Relaxed surfaces of Si2Cu11Au7 (C2/m)

Miller indices refer to the conventional cell with roughly a = 17.3 Å, b = 8.1 Å, c = 8.1 Å, beta = 103.5°. A slab's termination, or an adsorbate's site, needn't be the most stable one. Unless it was free, the lattice is the bulk crystal's, which may come from another functional.

A (100) slab with H added as an adsorbate (28 Au, 44 Cu, 1 H and 8 Si atoms), relaxed in r2SCAN with the first 40 atoms held:
81
Lattice="8.0894 0 0 0 8.0953 0 0 0 28.9925" pbc="T T F"
Au 0.018 0 5.809
Au 4.073 4.048 5.803
Au 2.113 1.946 5.935
Au 6.027 1.965 5.937
Au 0.013 4.048 5.928
Au 2.113 6.149 5.935
Au 6.027 6.131 5.937
Cu 4.049 0 6.358
Cu 0.018 1.976 7.626
Cu 2.089 4.048 7.584
Cu 0.018 6.119 7.626
Cu 1.904 0 7.704
Cu 6.191 0 7.677
Cu 4.076 2.143 7.681
Cu 6.043 4.048 7.654
Cu 4.076 5.952 7.681
Si 4.056 0 8.885
Si 0.047 4.048 8.969
Cu 6.114 2.021 9.091
Cu 2.029 2.073 9.064
Cu 2.029 6.022 9.064
Cu 6.114 6.074 9.091
Si 8.08 0 9.222
Si 4.037 4.048 9.198
Cu 2.174 0 10.401
Cu 4.051 1.892 10.424
Cu 6.174 4.048 10.439
Cu 4.051 6.203 10.424
Cu 5.902 0 10.458
Cu 0.036 2.139 10.466
Cu 1.951 4.048 10.508
Cu 0.036 5.957 10.466
Au 0.022 0 12.067
Au 4.049 4.048 12.138
Au 2.089 1.967 12.204
Au 6.038 2.015 12.161
Au 2.089 6.128 12.204
Au 6.038 6.08 12.161
Cu 4.034 0 12.306
Au 0.038 4.048 12.357
Cu 2.101 4.026 14.17
Au 4.034 6.027 14.247
Au 6.076 8.089 14.155
Au 0.066 2.02 14.284
Au 4.005 2.098 14.303
Au 2.069 8.069 14.333
Au 6.121 4.043 14.403
Au 0.065 6.066 14.365
Cu 4.149 0.023 15.99
Cu 6.061 1.919 16.014
Cu 0.295 4 16.012
Cu 2.102 5.848 16.04
Cu 5.997 6.145 16.039
Cu 8.068 0.073 16.059
Cu 1.996 2.03 16.08
Cu 4.047 4.115 16.093
Si 6.238 4.02 17.293
Cu 8.083 6.076 17.285
Si 2.089 7.963 17.322
Cu 4.035 2.049 17.405
Cu 8.006 2.08 17.477
Cu 4.023 6.195 17.502
Si 6.08 8.093 17.477
Si 2.153 3.945 17.601
Cu 2.011 1.815 18.776
Cu 0.063 4.14 18.837
Cu 4.294 4.079 18.765
Cu 1.944 6.035 18.837
Cu 6.142 6.035 18.815
Cu 0.056 8.046 18.802
Cu 4.066 0.106 18.901
Cu 5.995 2.03 18.884
Cu 2.141 3.965 20.227
Au 0.04 2.057 20.476
Au 4.03 6.051 20.478
Au 6.068 0.026 20.6
Au 6.145 4.065 20.644
Au 0.019 6.075 20.629
Au 2.026 8.04 20.641
Au 3.999 2.099 20.658
H 2.9 3.171 21.487

A (100) slab with H added as an adsorbate (28 Au, 44 Cu, 1 H and 8 Si atoms), relaxed in r2SCAN with the first 40 atoms held:
81
Lattice="8.0894 0 0 0 8.0953 0 0 0 28.9925" pbc="T T F"
Au 0.018 0 5.809
Au 4.073 4.048 5.803
Au 2.113 1.946 5.935
Au 6.027 1.965 5.937
Au 0.013 4.048 5.928
Au 2.113 6.149 5.935
Au 6.027 6.131 5.937
Cu 4.049 0 6.358
Cu 0.018 1.976 7.626
Cu 2.089 4.048 7.584
Cu 0.018 6.119 7.626
Cu 1.904 0 7.704
Cu 6.191 0 7.677
Cu 4.076 2.143 7.681
Cu 6.043 4.048 7.654
Cu 4.076 5.952 7.681
Si 4.056 0 8.885
Si 0.047 4.048 8.969
Cu 6.114 2.021 9.091
Cu 2.029 2.073 9.064
Cu 2.029 6.022 9.064
Cu 6.114 6.074 9.091
Si 8.08 0 9.222
Si 4.037 4.048 9.198
Cu 2.174 0 10.401
Cu 4.051 1.892 10.424
Cu 6.174 4.048 10.439
Cu 4.051 6.203 10.424
Cu 5.902 0 10.458
Cu 0.036 2.139 10.466
Cu 1.951 4.048 10.508
Cu 0.036 5.957 10.466
Au 0.022 0 12.067
Au 4.049 4.048 12.138
Au 2.089 1.967 12.204
Au 6.038 2.015 12.161
Au 2.089 6.128 12.204
Au 6.038 6.08 12.161
Cu 4.034 0 12.306
Au 0.038 4.048 12.357
Au 6.09 0.003 14.148
Cu 2.091 4.06 14.182
Au 2.089 0.015 14.331
Au 0.056 2.019 14.339
Au 4.026 2.061 14.259
Au 4.025 6.003 14.291
Au 0.087 6.065 14.31
Au 6.107 4.051 14.425
Cu 6.003 1.929 16.034
Cu 2.047 2.204 16.048
Cu 0.251 4.056 16.016
Cu 6.091 6.202 16.012
Cu 4.188 8.057 16.012
Cu 3.968 3.989 16.073
Cu 2.053 6.042 16.082
Cu 0.029 8.056 16.06
Si 2.137 0.101 17.347
Si 6.154 4.073 17.265
Cu 8.035 2.008 17.353
Cu 4.092 6.023 17.415
Cu 8.073 6.028 17.422
Si 6.15 0.009 17.506
Cu 4.01 1.926 17.471
Si 2.098 4.133 17.588
Cu 0.148 0.002 18.828
Cu 1.965 2.025 18.811
Cu 6.056 2.087 18.845
Cu 4.237 3.986 18.803
Cu 8.058 3.997 18.806
Cu 2.051 6.277 18.8
Cu 6.086 6.03 18.858
Cu 4.106 8.031 18.87
Cu 2.085 4.132 20.137
Au 0.107 6.005 20.527
Au 4.016 5.971 20.546
Au 6.154 8.081 20.535
Au 0.033 2.061 20.563
Au 4.013 2.087 20.59
Au 6.124 4.061 20.673
Au 2.043 8.09 20.742
H 3.041 1.076 21.706

A (100) slab with H added as an adsorbate (28 Au, 44 Cu, 1 H and 8 Si atoms), relaxed in r2SCAN with the first 40 atoms held:
81
Lattice="8.0894 0 0 0 8.0953 0 0 0 28.9925" pbc="T T F"
Au 0.018 0 5.809
Au 4.073 4.048 5.803
Au 2.113 1.946 5.935
Au 6.027 1.965 5.937
Au 0.013 4.048 5.928
Au 2.113 6.149 5.935
Au 6.027 6.131 5.937
Cu 4.049 0 6.358
Cu 0.018 1.976 7.626
Cu 2.089 4.048 7.584
Cu 0.018 6.119 7.626
Cu 1.904 0 7.704
Cu 6.191 0 7.677
Cu 4.076 2.143 7.681
Cu 6.043 4.048 7.654
Cu 4.076 5.952 7.681
Si 4.056 0 8.885
Si 0.047 4.048 8.969
Cu 6.114 2.021 9.091
Cu 2.029 2.073 9.064
Cu 2.029 6.022 9.064
Cu 6.114 6.074 9.091
Si 8.08 0 9.222
Si 4.037 4.048 9.198
Cu 2.174 0 10.401
Cu 4.051 1.892 10.424
Cu 6.174 4.048 10.439
Cu 4.051 6.203 10.424
Cu 5.902 0 10.458
Cu 0.036 2.139 10.466
Cu 1.951 4.048 10.508
Cu 0.036 5.957 10.466
Au 0.022 0 12.067
Au 4.049 4.048 12.138
Au 2.089 1.967 12.204
Au 6.038 2.015 12.161
Au 2.089 6.128 12.204
Au 6.038 6.08 12.161
Cu 4.034 0 12.306
Au 0.038 4.048 12.357
Au 6.059 0 14.134
Cu 2.092 4.048 14.154
Au 0.059 2.017 14.312
Au 4.041 2.062 14.268
Au 4.041 6.034 14.268
Au 0.059 6.078 14.312
Au 2.058 0 14.376
Au 6.098 4.048 14.448
Cu 4.165 0 16.035
Cu 6.071 1.877 16.049
Cu 2.073 2.169 16.028
Cu 0.238 4.048 15.99
Cu 3.932 4.048 16.049
Cu 2.073 5.926 16.028
Cu 6.071 6.219 16.049
Cu 7.96 0 16.058
Si 2.018 0 17.242
Si 6.13 4.048 17.229
Cu 0.027 2.041 17.371
Cu 4.072 2.013 17.427
Cu 0.027 6.055 17.371
Cu 4.072 6.082 17.427
Si 2.067 4.048 17.578
Si 6.051 0 17.65
Cu 0.102 0 18.799
Cu 3.917 0 18.825
Cu 2.026 1.917 18.795
Cu 6.114 2.14 18.81
Cu 4.204 4.048 18.786
Cu 8.032 4.048 18.796
Cu 6.114 5.955 18.81
Cu 2.026 6.178 18.795
Cu 2.068 4.048 20.147
Au 6.07 0 20.481
Au 0.094 2.097 20.537
Au 3.991 2.1 20.516
Au 0.094 5.998 20.537
Au 3.991 5.995 20.516
Au 2.021 0 20.668
Au 6.098 4.048 20.667
H 5.99 0 22.081

A (100) slab with O added as an adsorbate (28 Au, 44 Cu, 1 O and 8 Si atoms), relaxed in r2SCAN with the first 40 atoms held:
81
Lattice="8.0894 0 0 0 8.0953 0 0 0 28.9925" pbc="T T F"
Au 0.018 0 5.809
Au 4.073 4.048 5.803
Au 2.113 1.946 5.935
Au 6.027 1.965 5.937
Au 0.013 4.048 5.928
Au 2.113 6.149 5.935
Au 6.027 6.131 5.937
Cu 4.049 0 6.358
Cu 0.018 1.976 7.626
Cu 2.089 4.048 7.584
Cu 0.018 6.119 7.626
Cu 1.904 0 7.704
Cu 6.191 0 7.677
Cu 4.076 2.143 7.681
Cu 6.043 4.048 7.654
Cu 4.076 5.952 7.681
Si 4.056 0 8.885
Si 0.047 4.048 8.969
Cu 6.114 2.021 9.091
Cu 2.029 2.073 9.064
Cu 2.029 6.022 9.064
Cu 6.114 6.074 9.091
Si 8.08 0 9.222
Si 4.037 4.048 9.198
Cu 2.174 0 10.401
Cu 4.051 1.892 10.424
Cu 6.174 4.048 10.439
Cu 4.051 6.203 10.424
Cu 5.902 0 10.458
Cu 0.036 2.139 10.466
Cu 1.951 4.048 10.508
Cu 0.036 5.957 10.466
Au 0.022 0 12.067
Au 4.049 4.048 12.138
Au 2.089 1.967 12.204
Au 6.038 2.015 12.161
Au 2.089 6.128 12.204
Au 6.038 6.08 12.161
Cu 4.034 0 12.306
Au 0.038 4.048 12.357
Au 6.091 0 14.144
Cu 2.099 4.048 14.178
Au 2.067 0 14.327
Au 0.068 2.021 14.329
Au 4.022 2.098 14.276
Au 4.022 5.998 14.276
Au 0.068 6.075 14.329
Au 6.116 4.048 14.423
Cu 4.161 0 15.925
Cu 6.034 1.926 16.027
Cu 0.277 4.048 15.995
Cu 6.034 6.169 16.027
Cu 8.082 0 16.076
Cu 2.064 2.15 16.064
Cu 3.998 4.048 16.143
Cu 2.064 5.945 16.064
Si 2.137 0 17.323
Si 6.222 4.048 17.274
Cu 8.057 2.054 17.382
Cu 8.057 6.041 17.382
Si 6.053 0 17.483
Cu 4.04 1.891 17.469
Cu 4.04 6.205 17.469
Si 2.073 4.048 17.614
Cu 4.27 4.048 18.704
Cu 0.059 0 18.787
Cu 2.007 1.921 18.826
Cu 8.088 4.048 18.827
Cu 2.007 6.175 18.826
Cu 6.062 2.034 18.851
Cu 6.062 6.061 18.851
Cu 4.068 0 19.046
Cu 1.991 4.048 20.204
Au 0.019 2.003 20.546
Au 0.019 6.092 20.546
Au 4.047 2.135 20.599
Au 6.202 4.048 20.639
Au 4.047 5.96 20.599
Au 2.013 0 20.68
Au 6.073 0 20.654
O 3.292 4.048 21.503

A (100) slab with O added as an adsorbate (28 Au, 44 Cu, 1 O and 8 Si atoms), relaxed in r2SCAN with the first 40 atoms held:
81
Lattice="8.0894 0 0 0 8.0953 0 0 0 28.9925" pbc="T T F"
Au 0.018 0 5.809
Au 4.073 4.048 5.803
Au 2.113 1.946 5.935
Au 6.027 1.965 5.937
Au 0.013 4.048 5.928
Au 2.113 6.149 5.935
Au 6.027 6.131 5.937
Cu 4.049 0 6.358
Cu 0.018 1.976 7.626
Cu 2.089 4.048 7.584
Cu 0.018 6.119 7.626
Cu 1.904 0 7.704
Cu 6.191 0 7.677
Cu 4.076 2.143 7.681
Cu 6.043 4.048 7.654
Cu 4.076 5.952 7.681
Si 4.056 0 8.885
Si 0.047 4.048 8.969
Cu 6.114 2.021 9.091
Cu 2.029 2.073 9.064
Cu 2.029 6.022 9.064
Cu 6.114 6.074 9.091
Si 8.08 0 9.222
Si 4.037 4.048 9.198
Cu 2.174 0 10.401
Cu 4.051 1.892 10.424
Cu 6.174 4.048 10.439
Cu 4.051 6.203 10.424
Cu 5.902 0 10.458
Cu 0.036 2.139 10.466
Cu 1.951 4.048 10.508
Cu 0.036 5.957 10.466
Au 0.022 0 12.067
Au 4.049 4.048 12.138
Au 2.089 1.967 12.204
Au 6.038 2.015 12.161
Au 2.089 6.128 12.204
Au 6.038 6.08 12.161
Cu 4.034 0 12.306
Au 0.038 4.048 12.357
Au 6.053 0.002 14.15
Cu 2.056 4.05 14.189
Au 2.065 0.004 14.332
Au 0.085 2.069 14.341
Au 4.029 2.065 14.267
Au 0.092 6.038 14.297
Au 4.035 6.05 14.305
Au 6.06 4.051 14.404
Cu 4.109 0.051 16.044
Cu 6.101 1.934 16.025
Cu 3.862 4.043 16.024
Cu 6.175 6.155 16.025
Cu 8.02 8.076 15.953
Cu 2.08 2.146 16.067
Cu 0.112 4.076 16.121
Cu 2.049 5.935 16.064
Si 5.979 4.047 17.283
Cu 4.146 6.088 17.35
Si 1.976 8.088 17.317
Cu 0.05 1.916 17.403
Cu 4.12 2.065 17.451
Cu 0.078 6.194 17.49
Si 6.114 8.094 17.475
Si 2.041 4.041 17.609
Cu 7.937 4.028 18.697
Cu 2.039 1.918 18.823
Cu 6.157 2.034 18.846
Cu 4.107 4.113 18.827
Cu 6.119 6.066 18.845
Cu 2.132 6.166 18.82
Cu 4.037 8.088 18.799
Cu 0.031 0.033 19.015
Cu 2.117 4.049 20.211
Au 4.07 2.03 20.503
Au 6.114 0.018 20.638
Au 0.046 2.141 20.623
Au 5.991 4.059 20.63
Au 0.067 5.969 20.551
Au 4.091 6.109 20.583
Au 2.084 0.004 20.67
O 0.805 4.047 21.5

A (100) slab (28 Au, 44 Cu and 8 Si atoms), relaxed in r2SCAN with the first 40 atoms held:
80
Lattice="8.0894 0 0 0 8.0953 0 0 0 28.9925" pbc="T T F"
Au 0.018 0 5.809
Au 4.073 4.048 5.803
Au 2.113 1.946 5.935
Au 6.027 1.965 5.937
Au 0.013 4.048 5.928
Au 2.113 6.149 5.935
Au 6.027 6.131 5.937
Cu 4.049 0 6.358
Cu 0.018 1.976 7.626
Cu 2.089 4.048 7.584
Cu 0.018 6.119 7.626
Cu 1.904 0 7.704
Cu 6.191 0 7.677
Cu 4.076 2.143 7.681
Cu 6.043 4.048 7.654
Cu 4.076 5.952 7.681
Si 4.056 0 8.885
Si 0.047 4.048 8.969
Cu 6.114 2.021 9.091
Cu 2.029 2.073 9.064
Cu 2.029 6.022 9.064
Cu 6.114 6.074 9.091
Si 8.08 0 9.222
Si 4.037 4.048 9.198
Cu 2.174 0 10.401
Cu 4.051 1.892 10.424
Cu 6.174 4.048 10.439
Cu 4.051 6.203 10.424
Cu 5.902 0 10.458
Cu 0.036 2.139 10.466
Cu 1.951 4.048 10.508
Cu 0.036 5.957 10.466
Au 0.022 0 12.067
Au 4.049 4.048 12.138
Au 2.089 1.967 12.204
Au 6.038 2.015 12.161
Au 2.089 6.128 12.204
Au 6.038 6.08 12.161
Cu 4.034 0 12.306
Au 0.038 4.048 12.357
Au 6.071 0.001 14.139
Cu 2.08 4.049 14.181
Au 2.066 0.001 14.35
Au 0.075 2.036 14.32
Au 4.029 2.072 14.277
Au 4.03 6.028 14.281
Au 0.075 6.063 14.316
Au 6.089 4.05 14.414
Cu 4.153 0.006 16.007
Cu 8.025 0 16.03
Cu 6.084 1.918 16.02
Cu 0.198 4.051 16.036
Cu 6.09 6.181 16.023
Cu 2.066 2.156 16.057
Cu 3.935 4.049 16.063
Cu 2.063 5.941 16.054
Si 2.049 0 17.295
Si 6.108 4.048 17.276
Cu 0.011 2.017 17.397
Cu 4.093 2.003 17.424
Cu 0.015 6.082 17.403
Cu 4.092 6.101 17.416
Si 6.081 0.003 17.513
Si 2.063 4.049 17.593
Cu 0.067 0.004 18.849
Cu 2.043 1.914 18.808
Cu 8.016 4.047 18.804
Cu 4.199 4.055 18.801
Cu 2.05 6.184 18.81
Cu 4.018 0.002 18.87
Cu 6.104 2.075 18.86
Cu 6.102 6.024 18.856
Cu 2.062 4.049 20.146
Au 6.094 0.001 20.544
Au 4.008 2.096 20.547
Au 0.09 2.084 20.556
Au 0.091 6.015 20.55
Au 4.01 6.007 20.553
Au 2.047 0.002 20.676
Au 6.101 4.05 20.674
